Relaxed crystal structures

In2TeSe2 (I41md), relaxed in HSEsol:
{"group": "I4_1md", "cell": {"a": 7.682, "c": 11.524}, "sites": [["In", "8b", 0, 0.2294, 0], ["Te", "4a", 0, 0, 0.5993], ["Se", "8b", 0, 0.2482, 0.2235]]}

BiIn15Te8Se16 (Cm), relaxed in HSEsol:
{"group": "Cm", "cell": {"a": 15.395, "b": 15.385, "c": 13.866, "beta": 123.04}, "sites": [["Bi", "2a", 0, 0, 0], ["In", "2a", 0.2439, 0, 0.0099], ["In", "2a", 0.5076, 0, 0.0033], ["In", "2a", 0.7434, 0, 0.0153], ["In", "4b", 0.0002, 0.2445, 0.5079], ["In", "4b", 0.2259, 0.2514, 0.5006], ["In", "4b", 0.2398, 0.3659, 0.2542], ["In", "4b", 0.2449, 0.3868, 0.7469], ["In", "4b", 0.2494, 0.115, 0.7555], ["In", "4b", 0.2491, 0.1361, 0.2614], ["Te", "2a", 0.3235, 0, 0.4091], ["Te", "2a", 0.4514, 0, 0.158], ["Te", "2a", 0.8012, 0, 0.4044], ["Te", "2a", 0.9477, 0, 0.1794], ["Te", "4b", 0.3222, 0.2532, 0.9002], ["Te", "4b", 0.4341, 0.2552, 0.6531], ["Se", "2a", 0.1405, 0, 0.7887], ["Se", "2a", 0.3873, 0, 0.7813], ["Se", "2a", 0.6433, 0, 0.7924], ["Se", "2a", 0.8739, 0, 0.7506], ["Se", "4b", 0.1208, 0.3735, 0.5269], ["Se", "4b", 0.1292, 0.2473, 0.2796], ["Se", "4b", 0.1318, 0.1229, 0.534], ["Se", "4b", 0.1354, 0.3744, 0.0327], ["Se", "4b", 0.1439, 0.1267, 0.0385], ["Se", "4b", 0.383, 0.2544, 0.2857]]}

In15SbTe8Se16 (Cm), relaxed in HSEsol:
{"group": "Cm", "cell": {"a": 15.17, "b": 15.372, "c": 13.786, "beta": 122.64}, "sites": [["In", "2a", 0, 0, 0], ["In", "2a", 0.2181, 0, 0.9646], ["In", "2a", 0.4987, 0, 0.9695], ["In", "4b", 0.0068, 0.2526, 0.4652], ["In", "4b", 0.2158, 0.3884, 0.7173], ["In", "4b", 0.2305, 0.1151, 0.7189], ["In", "4b", 0.2421, 0.2512, 0.4779], ["In", "4b", 0.2466, 0.1345, 0.2237], ["In", "4b", 0.2544, 0.3654, 0.2268], ["Sb", "2a", 0.7436, 0, 0.9683], ["Te", "2a", 0.3265, 0, 0.3744], ["Te", "2a", 0.4305, 0, 0.1145], ["Te", "2a", 0.8304, 0, 0.377], ["Te", "2a", 0.9543, 0, 0.1672], ["Te", "4b", 0.2982, 0.2514, 0.8664], ["Te", "4b", 0.4521, 0.2512, 0.6226], ["Se", "2a", 0.1145, 0, 0.7422], ["Se", "2a", 0.3737, 0, 0.7499], ["Se", "2a", 0.5839, 0, 0.7109], ["Se", "2a", 0.8701, 0, 0.7776], ["Se", "4b", 0.122, 0.1247, 0.0032], ["Se", "4b", 0.1355, 0.1246, 0.4974], ["Se", "4b", 0.1377, 0.3775, 0.4979], ["Se", "4b", 0.139, 0.2534, 0.2548], ["Se", "4b", 0.1394, 0.3796, 0.0023], ["Se", "4b", 0.3866, 0.2474, 0.2433]]}

LaIn15Te8Se16 (Cm), relaxed in HSEsol:
{"group": "Cm", "cell": {"a": 15.515, "b": 15.392, "c": 13.825, "beta": 122.36}, "sites": [["La", "2a", 0, 0, 0], ["In", "2a", 0.2491, 0, 0.032], ["In", "2a", 0.5039, 0, 0.0222], ["In", "2a", 0.7262, 0, 0.015], ["In", "4b", 0.2244, 0.2506, 0.5146], ["In", "4b", 0.2285, 0.3867, 0.7531], ["In", "4b", 0.2355, 0.3662, 0.2651], ["In", "4b", 0.2474, 0.1159, 0.773], ["In", "4b", 0.2555, 0.1378, 0.2739], ["In", "4b", 0.4973, 0.2613, 0.5195], ["Te", "2a", 0.3322, 0, 0.4184], ["Te", "2a", 0.4529, 0, 0.1813], ["Te", "2a", 0.7884, 0, 0.4136], ["Te", "2a", 0.9277, 0, 0.1667], ["Te", "4b", 0.3149, 0.2579, 0.9115], ["Te", "4b", 0.4296, 0.2597, 0.6642], ["Se", "2a", 0.1425, 0, 0.8102], ["Se", "2a", 0.384, 0, 0.801], ["Se", "2a", 0.6239, 0, 0.7927], ["Se", "2a", 0.8565, 0, 0.7563], ["Se", "4b", 0.1131, 0.37, 0.5345], ["Se", "4b", 0.1269, 0.3737, 0.0441], ["Se", "4b", 0.1326, 0.243, 0.295], ["Se", "4b", 0.1342, 0.1214, 0.5522], ["Se", "4b", 0.1534, 0.1313, 0.0534], ["Se", "4b", 0.3833, 0.2615, 0.2987]]}

LaIn15Te8Se16 (P1), no spin, relaxed in HSEsol:
{"group": "P1", "cell": {"a": 10.755, "b": 11.034, "c": 13.84, "alpha": 112.36, "beta": 113.01, "gamma": 89.33}, "sites": [["La", "1a", 0.9394, 0.0415, 1.0069], ["In", "1a", 0.2381, 0.2393, 0.0272], ["In", "1a", 0.4971, 0.506, 0.0231], ["In", "1a", 0.7207, 0.7312, 0.0178], ["In", "1a", 0.9811, 0.4733, 0.5161], ["In", "1a", 0.4799, 0.9721, 0.5145], ["In", "1a", 0.8594, 0.6152, 0.7634], ["In", "1a", 0.6239, 0.8295, 0.7495], ["In", "1a", 0.8657, 0.6134, 0.2719], ["In", "1a", 0.5927, 0.8763, 0.2614], ["In", "1a", 0.1326, 0.3452, 0.7635], ["In", "1a", 0.3793, 0.1326, 0.7809], ["In", "1a", 0.119, 0.4093, 0.274], ["In", "1a", 0.37, 0.1166, 0.2714], ["In", "1a", 0.2419, 0.761, 0.5264], ["In", "1a", 0.7536, 0.2391, 0.5127], ["Te", "1a", 0.3258, 0.3379, 0.4211], ["Te", "1a", 0.4549, 0.4357, 0.1763], ["Te", "1a", 0.7844, 0.8027, 0.4169], ["Te", "1a", 0.9196, 0.9358, 0.1766], ["Te", "1a", 0.0764, 0.5572, 0.9113], ["Te", "1a", 0.5848, 0.0411, 0.9163], ["Te", "1a", 0.1836, 0.6838, 0.6698], ["Te", "1a", 0.6966, 0.1697, 0.6614], ["Se", "1a", 0.1483, 0.1302, 0.8054], ["Se", "1a", 0.3935, 0.3775, 0.801], ["Se", "1a", 0.6316, 0.6196, 0.7949], ["Se", "1a", 0.8767, 0.8572, 0.7734], ["Se", "1a", 0.7498, 0.4893, 0.5415], ["Se", "1a", 0.4901, 0.7419, 0.5323], ["Se", "1a", 0.753, 0.5108, 0.0504], ["Se", "1a", 0.4862, 0.7509, 0.0396], ["Se", "1a", 0.8869, 0.3859, 0.2955], ["Se", "1a", 0.3653, 0.8913, 0.2948], ["Se", "1a", 0.0118, 0.2482, 0.5419], ["Se", "1a", 0.2628, 0.0124, 0.5599], ["Se", "1a", 0.0179, 0.316, 0.0527], ["Se", "1a", 0.2317, 0.018, 0.0524], ["Se", "1a", 0.1218, 0.659, 0.3054], ["Se", "1a", 0.6254, 0.1257, 0.2909]]}

In15GaTe8Se16 (Cm), relaxed in HSEsol:
{"group": "Cm", "cell": {"a": 15.289, "b": 15.413, "c": 13.691, "beta": 123.24}, "sites": [["In", "2a", 0, 0, 0], ["In", "2a", 0.2312, 0, 0.998], ["In", "2a", 0.5047, 0, 0.9963], ["In", "4b", 0.0033, 0.2495, 0.5006], ["In", "4b", 0.2328, 0.2546, 0.4997], ["In", "4b", 0.2428, 0.1356, 0.2507], ["In", "4b", 0.244, 0.1147, 0.7481], ["In", "4b", 0.2446, 0.385, 0.7547], ["In", "4b", 0.2487, 0.3658, 0.2478], ["Ga", "2a", 0.7277, 0, 0.9973], ["Te", "2a", 0.3142, 0, 0.4014], ["Te", "2a", 0.4424, 0, 0.1472], ["Te", "2a", 0.8242, 0, 0.4005], ["Te", "2a", 0.9264, 0, 0.1408], ["Te", "4b", 0.3198, 0.2479, 0.9025], ["Te", "4b", 0.4428, 0.2543, 0.6529], ["Se", "2a", 0.13, 0, 0.7734], ["Se", "2a", 0.3824, 0, 0.7718], ["Se", "2a", 0.6358, 0, 0.788], ["Se", "2a", 0.8812, 0, 0.775], ["Se", "4b", 0.1291, 0.1248, 0.0262], ["Se", "4b", 0.1299, 0.377, 0.5296], ["Se", "4b", 0.1322, 0.1262, 0.5235], ["Se", "4b", 0.1322, 0.2546, 0.2749], ["Se", "4b", 0.1383, 0.3787, 0.023], ["Se", "4b", 0.3843, 0.2471, 0.2754]]}

In16Te8Se15S (Cm), relaxed in HSEsol:
{"group": "Cm", "cell": {"a": 15.358, "b": 15.402, "c": 13.767, "beta": 123.53}, "sites": [["In", "2a", 0, 0, 0], ["In", "2a", 0.2307, 0, 0.0013], ["In", "2a", 0.5, 0, 0.0012], ["In", "2a", 0.7308, 0, 0.0033], ["In", "4b", 0.2263, 0.2472, 0.5014], ["In", "4b", 0.2376, 0.3646, 0.2528], ["In", "4b", 0.2388, 0.1353, 0.25], ["In", "4b", 0.2399, 0.1135, 0.7539], ["In", "4b", 0.2399, 0.3851, 0.7517], ["In", "4b", 0.4976, 0.2494, 0.5036], ["Te", "2a", 0.3143, 0, 0.4009], ["Te", "2a", 0.4408, 0, 0.1537], ["Te", "2a", 0.8108, 0, 0.4035], ["Te", "2a", 0.9413, 0, 0.1529], ["Te", "4b", 0.3135, 0.2498, 0.9032], ["Te", "4b", 0.4364, 0.2466, 0.6541], ["Se", "2a", 0.3784, 0, 0.7768], ["Se", "2a", 0.628, 0, 0.779], ["Se", "2a", 0.8779, 0, 0.7758], ["Se", "4b", 0.1237, 0.1235, 0.5298], ["Se", "4b", 0.125, 0.2483, 0.2771], ["Se", "4b", 0.1263, 0.3744, 0.5276], ["Se", "4b", 0.1279, 0.1253, 0.0255], ["Se", "4b", 0.1282, 0.3747, 0.0285], ["Se", "4b", 0.3775, 0.2511, 0.279], ["S", "2a", 0.1409, 0, 0.7877]]}

In15AlTe8Se16 (Cm), relaxed in HSEsol:
{"group": "Cm", "cell": {"a": 15.272, "b": 15.411, "c": 13.684, "beta": 123.17}, "sites": [["In", "2a", 0, 0, 0], ["In", "2a", 0.2318, 0, 0.9984], ["In", "2a", 0.5049, 0, 0.9955], ["In", "4b", 0.0036, 0.2495, 0.5009], ["In", "4b", 0.233, 0.2548, 0.4998], ["In", "4b", 0.243, 0.1355, 0.2512], ["In", "4b", 0.2444, 0.1147, 0.748], ["In", "4b", 0.2454, 0.385, 0.7553], ["In", "4b", 0.2493, 0.3657, 0.248], ["Al", "2a", 0.7257, 0, 0.997], ["Te", "2a", 0.3163, 0, 0.4021], ["Te", "2a", 0.4432, 0, 0.1472], ["Te", "2a", 0.8239, 0, 0.4005], ["Te", "2a", 0.9256, 0, 0.1398], ["Te", "4b", 0.3204, 0.2477, 0.9028], ["Te", "4b", 0.443, 0.2547, 0.6532], ["Se", "2a", 0.1305, 0, 0.7738], ["Se", "2a", 0.3827, 0, 0.7713], ["Se", "2a", 0.6367, 0, 0.7891], ["Se", "2a", 0.8818, 0, 0.7749], ["Se", "4b", 0.1296, 0.1247, 0.0267], ["Se", "4b", 0.1302, 0.3771, 0.5302], ["Se", "4b", 0.1325, 0.1261, 0.5236], ["Se", "4b", 0.1325, 0.2548, 0.2752], ["Se", "4b", 0.1389, 0.3785, 0.0229], ["Se", "4b", 0.3848, 0.247, 0.2756]]}

ScIn15Te8Se16 (Cm), relaxed in HSEsol:
{"group": "Cm", "cell": {"a": 15.341, "b": 15.421, "c": 13.828, "beta": 123.65}, "sites": [["Sc", "2a", 0, 0, 0], ["In", "2a", 0.2218, 0, 0.9993], ["In", "2a", 0.4909, 0, 0.9966], ["In", "2a", 0.7224, 0, 0.9983], ["In", "4b", 0.2216, 0.2499, 0.4977], ["In", "4b", 0.4809, 0.3854, 0.2475], ["In", "4b", 0.4822, 0.1148, 0.248], ["In", "4b", 0.4816, 0.1343, 0.7469], ["In", "4b", 0.4821, 0.3637, 0.7487], ["In", "4b", 0.4917, 0.2496, 0.4973], ["Te", "2a", 0.2794, 0, 0.8463], ["Te", "2a", 0.3994, 0, 0.5955], ["Te", "2a", 0.7851, 0, 0.8509], ["Te", "2a", 0.9101, 0, 0.5999], ["Te", "4b", 0.2809, 0.2496, 0.3461], ["Te", "4b", 0.4068, 0.25, 0.0974], ["Se", "2a", 0.0939, 0, 0.2213], ["Se", "2a", 0.3435, 0, 0.2226], ["Se", "2a", 0.5939, 0, 0.2204], ["Se", "2a", 0.8426, 0, 0.2228], ["Se", "4b", 0.0933, 0.1249, 0.4712], ["Se", "4b", 0.0931, 0.375, 0.9706], ["Se", "4b", 0.0942, 0.2507, 0.7211], ["Se", "4b", 0.094, 0.3755, 0.4715], ["Se", "4b", 0.0949, 0.1268, 0.9732], ["Se", "4b", 0.3429, 0.2496, 0.7216]]}

YIn15Te8Se16 (Cm), relaxed in HSEsol:
{"group": "Cm", "cell": {"a": 15.438, "b": 15.419, "c": 13.83, "beta": 123.15}, "sites": [["Y", "2a", 0, 0, 0], ["In", "2a", 0.234, 0, 0.0104], ["In", "2a", 0.4984, 0, 0.0088], ["In", "2a", 0.7243, 0, 0.0041], ["In", "4b", 0.225, 0.2507, 0.5044], ["In", "4b", 0.2309, 0.386, 0.7492], ["In", "4b", 0.2355, 0.3661, 0.2549], ["In", "4b", 0.2406, 0.1152, 0.7578], ["In", "4b", 0.2442, 0.1374, 0.2574], ["In", "4b", 0.4964, 0.2557, 0.5064], ["Te", "2a", 0.3195, 0, 0.4037], ["Te", "2a", 0.4413, 0, 0.1624], ["Te", "2a", 0.7973, 0, 0.4054], ["Te", "2a", 0.9299, 0, 0.1572], ["Te", "4b", 0.3113, 0.2534, 0.903], ["Te", "4b", 0.4333, 0.2555, 0.6547], ["Se", "2a", 0.1308, 0, 0.7877], ["Se", "2a", 0.3787, 0, 0.7859], ["Se", "2a", 0.6214, 0, 0.7805], ["Se", "2a", 0.8658, 0, 0.7665], ["Se", "4b", 0.1183, 0.3728, 0.5276], ["Se", "4b", 0.1239, 0.3745, 0.0324], ["Se", "4b", 0.1272, 0.2472, 0.2823], ["Se", "4b", 0.1288, 0.1232, 0.5353], ["Se", "4b", 0.1361, 0.1294, 0.0345], ["Se", "4b", 0.3782, 0.2559, 0.2837]]}

BiIn15Te8Se16 (P1), no spin, relaxed in HSEsol:
{"group": "P1", "cell": {"a": 10.76, "b": 11.054, "c": 13.871, "alpha": 112.85, "beta": 113.36, "gamma": 89.18}, "sites": [["Bi", "1a", 0.9536, 0.0284, 0.0141], ["In", "1a", 0.2323, 0.2445, 0.0251], ["In", "1a", 0.4953, 0.5055, 0.0226], ["In", "1a", 0.7239, 0.7188, 0.0126], ["In", "1a", 0.9858, 0.4771, 0.5191], ["In", "1a", 0.482, 0.9765, 0.5173], ["In", "1a", 0.8598, 0.6163, 0.7686], ["In", "1a", 0.6256, 0.8361, 0.7555], ["In", "1a", 0.8681, 0.6102, 0.271], ["In", "1a", 0.5959, 0.8785, 0.2642], ["In", "1a", 0.1278, 0.345, 0.7641], ["In", "1a", 0.3752, 0.1317, 0.7808], ["In", "1a", 0.1172, 0.4019, 0.2718], ["In", "1a", 0.3676, 0.1154, 0.2736], ["In", "1a", 0.2472, 0.7606, 0.5264], ["In", "1a", 0.7512, 0.2465, 0.5122], ["Te", "1a", 0.3255, 0.337, 0.4241], ["Te", "1a", 0.4558, 0.4357, 0.1759], ["Te", "1a", 0.7971, 0.8108, 0.4181], ["Te", "1a", 0.9699, 0.8767, 0.15], ["Te", "1a", 0.0729, 0.5546, 0.9169], ["Te", "1a", 0.5831, 0.0472, 0.9184], ["Te", "1a", 0.1914, 0.6873, 0.672], ["Te", "1a", 0.6971, 0.1785, 0.6617], ["Se", "1a", 0.1436, 0.1285, 0.8029], ["Se", "1a", 0.3881, 0.377, 0.8], ["Se", "1a", 0.6261, 0.6181, 0.789], ["Se", "1a", 0.8833, 0.8619, 0.7854], ["Se", "1a", 0.7548, 0.4981, 0.5448], ["Se", "1a", 0.4977, 0.7476, 0.5357], ["Se", "1a", 0.7495, 0.501, 0.0482], ["Se", "1a", 0.4956, 0.7534, 0.0417], ["Se", "1a", 0.8869, 0.386, 0.2975], ["Se", "1a", 0.3678, 0.8896, 0.2951], ["Se", "1a", 0.0092, 0.2503, 0.5415], ["Se", "1a", 0.2621, 0.0117, 0.5582], ["Se", "1a", 0.0149, 0.3117, 0.0515], ["Se", "1a", 0.2242, 0.0193, 0.0512], ["Se", "1a", 0.1251, 0.6529, 0.3049], ["Se", "1a", 0.621, 0.1272, 0.2888]]}
